Relaxed structures: Ag3TaSSe3

One point defect at a time was put into Ag3TaSSe3: S vacancy; Ag vacancy; Ag interstitial. The perfect cell has 32 atoms. Its lattice was held, and the atoms relaxed.

A neutral S vacancy in Ag3TaSSe3 (R3m), 32-atom cell, relaxed in r2SCAN:
{"group": "R3m", "cell": {"a": 17.283, "c": 10.992}, "sites": [["Ag", "9b", 0.0868, 0.1736, 0.3318], ["Ag", "9b", 0.1124, 0.0562, 0.9744], ["Ag", "18c", 0.0063, 0.2619, 0.6734], ["S", "9b", 0.1706, 0.3412, 0.2924], ["Se", "9b", 0.0941, 0.1882, 0.5753], ["Se", "9b", 0.156, 0.078, 0.2355], ["Se", "18c", 0.0997, 0.4256, 0.579], ["Ta", "3a", 0, 0, 0.1853], ["Ta", "9b", 0.1717, 0.3435, 0.5027]]}

A neutral S vacancy in Ag3TaSSe3 (R3m), 32-atom cell, relaxed in PBEsol:
{"group": "R3m", "cell": {"a": 16.95, "c": 10.759}, "sites": [["Ag", "9b", 0.0867, 0.1735, 0.3325], ["Ag", "9b", 0.1162, 0.0581, 0.9755], ["Ag", "18c", 0.0053, 0.2605, 0.6724], ["S", "9b", 0.1702, 0.3403, 0.2873], ["Se", "9b", 0.0922, 0.1844, 0.5769], ["Se", "9b", 0.159, 0.0795, 0.2368], ["Se", "18c", 0.0978, 0.4266, 0.5803], ["Ta", "3a", 0, 0, 0.1851], ["Ta", "9b", 0.1714, 0.3428, 0.5025]]}

A neutral Ag vacancy in Ag3TaSSe3 (R3m), 32-atom cell, relaxed in r2SCAN:
31
Lattice="0 -9.9786 -3.6639 8.6417 4.9893 -3.6639 8.6417 -4.9893 3.6639" pbc="T T T"
Ta 8.628 -4.981 -5.475
Se 10.654 -6.151 -4.667
Se 6.608 -6.024 -4.628
Se 8.521 -2.711 -4.628
Ag 8.561 -7.495 -3.712
Ag 10.772 -3.667 -3.712
Ta 8.643 -9.981 -1.824
Ta 4.338 -2.505 -1.843
Ta 12.965 -2.495 -1.824
Se 6.355 -3.669 -1.157
Se 6.641 -11.156 -1.001
Se 10.669 -11.124 -1.015
Se 8.635 -7.643 -1.046
Se 2.312 -3.672 -1.026
Se 10.937 -3.656 -1.046
Se 14.968 -3.678 -1.015
Se 4.336 -0.166 -1.026
Se 12.982 -0.173 -1.001
S 4.331 -7.459 -0.469
S 13.056 -7.538 -0.454
S 8.625 -0.022 -0.469
Ag 6.477 -8.727 0.003
Ag 10.847 -8.668 -0.041
Ag 12.93 -5.059 -0.041
Ag 4.404 -4.952 0.016
Ag 6.49 -1.338 0.016
Ag 2.155 -1.244 0.004
Ag 10.796 -1.246 0.003
Ag 8.676 -12.454 0.092
Ag 15.123 -1.287 0.092
S 8.63 -4.983 3.195

A neutral Ag vacancy in Ag3TaSSe3 (R3m), 32-atom cell, relaxed in PBEsol:
31
Lattice="0 -9.7858 -3.5862 8.4748 4.8929 -3.5862 8.4748 -4.8929 3.5862" pbc="T T T"
Ta 8.469 -4.89 -5.364
Se 10.494 -6.059 -4.551
Se 6.448 -5.921 -4.512
Se 8.352 -2.623 -4.512
Ag 8.405 -7.352 -3.623
Ag 10.569 -3.603 -3.623
Ta 8.475 -9.788 -1.784
Ta 4.247 -2.452 -1.797
Ta 12.714 -2.446 -1.784
Se 6.266 -3.618 -1.127
Se 6.47 -10.964 -0.966
Se 10.501 -10.933 -0.975
Se 8.467 -7.45 -1.002
Se 2.223 -3.624 -0.984
Se 10.686 -3.607 -1.002
Se 14.719 -3.628 -0.975
Se 4.25 -0.113 -0.984
Se 12.73 -0.121 -0.966
S 12.806 -7.394 -0.487
S 4.245 -7.318 -0.51
S 8.46 -0.017 -0.51
Ag 6.345 -8.558 0.002
Ag 10.638 -8.507 -0.036
Ag 12.686 -4.96 -0.036
Ag 4.312 -4.87 0.007
Ag 6.373 -1.299 0.007
Ag 2.11 -1.218 0.004
Ag 10.584 -1.216 0.002
Ag 8.5 -12.222 0.078
Ag 14.835 -1.25 0.078
S 8.468 -4.889 3.072

A neutral Ag interstitial in Ag3TaSSe3 (R3m), 32-atom cell, relaxed in r2SCAN (doubtful: the result may have an error that comes from the set-up or the analysis):
33
Lattice="0 -9.9786 -3.6639 8.6417 4.9893 -3.6639 8.6417 -4.9893 3.6639" pbc="T T T"
Ta 8.775 -5.027 -5.497
Se 10.78 -6.258 -4.734
Se 6.727 -6.165 -4.708
Se 8.807 -2.682 -4.668
Ag 8.734 -7.55 -3.738
Ag 10.988 -3.871 -3.682
Ag 6.56 -3.734 -3.742
Ta 8.665 -10.041 -1.925
Ag 15.108 -6.321 -1.937
Ta 4.336 -2.562 -1.906
Ta 13.062 -2.474 -1.834
Se 6.62 -11.222 -1.126
Se 10.678 -11.208 -1.097
Se 8.661 -7.715 -1.097
Se 2.321 -3.725 -1.075
Se 6.37 -3.718 -1.109
Se 4.352 -0.222 -1.109
Se 12.999 -0.122 -1.071
Se 11.052 -3.678 -1.044
Se 15.109 -3.619 -1.004
S 12.983 -7.548 -0.577
S 8.705 -0.04 -0.577
S 4.435 -7.506 -0.484
Ag 6.555 -1.281 -0.154
Ag 13.074 -5.039 -0.078
Ag 10.857 -1.248 -0.074
Ag 8.663 -12.487 -0.002
Ag 6.545 -8.821 -0.002
Ag 10.814 -8.8 -0.049
Ag 4.351 -5.018 -0.046
Ag 2.216 -1.321 -0.045
Ag 15.17 -1.136 -0.018
S 8.745 -4.994 3.18

A neutral Ag interstitial in Ag3TaSSe3 (R3m), 32-atom cell, relaxed in PBEsol (doubtful: the result may have an error that comes from the set-up or the analysis):
33
Lattice="0 -9.7858 -3.5862 8.4748 4.8929 -3.5862 8.4748 -4.8929 3.5862" pbc="T T T"
Ta 8.602 -4.926 -5.382
Se 10.607 -6.156 -4.618
Se 6.553 -6.072 -4.593
Se 8.635 -2.582 -4.551
Ag 6.426 -3.666 -3.663
Ag 8.562 -7.402 -3.649
Ag 10.775 -3.785 -3.603
Ta 8.499 -9.847 -1.88
Ag 14.79 -6.214 -1.909
Ta 4.257 -2.51 -1.865
Ta 12.811 -2.431 -1.795
Se 6.449 -11.03 -1.096
Se 6.296 -3.665 -1.068
Se 4.276 -0.167 -1.068
Se 10.514 -11.013 -1.048
Se 8.496 -7.518 -1.047
Se 2.245 -3.671 -1.024
Se 10.794 -3.632 -1.007
Se 14.858 -3.575 -0.965
Se 12.749 -0.08 -1.032
S 12.727 -7.405 -0.616
S 8.548 -0.031 -0.612
S 4.346 -7.365 -0.529
Ag 6.44 -1.249 -0.162
Ag 12.814 -4.945 -0.076
Ag 10.647 -1.227 -0.064
Ag 8.494 -12.255 -0.008
Ag 6.411 -8.647 -0.008
Ag 10.606 -8.63 -0.039
Ag 4.28 -4.929 -0.047
Ag 2.173 -1.281 -0.047
Ag 14.887 -1.12 -0.017
S 8.572 -4.898 3.057
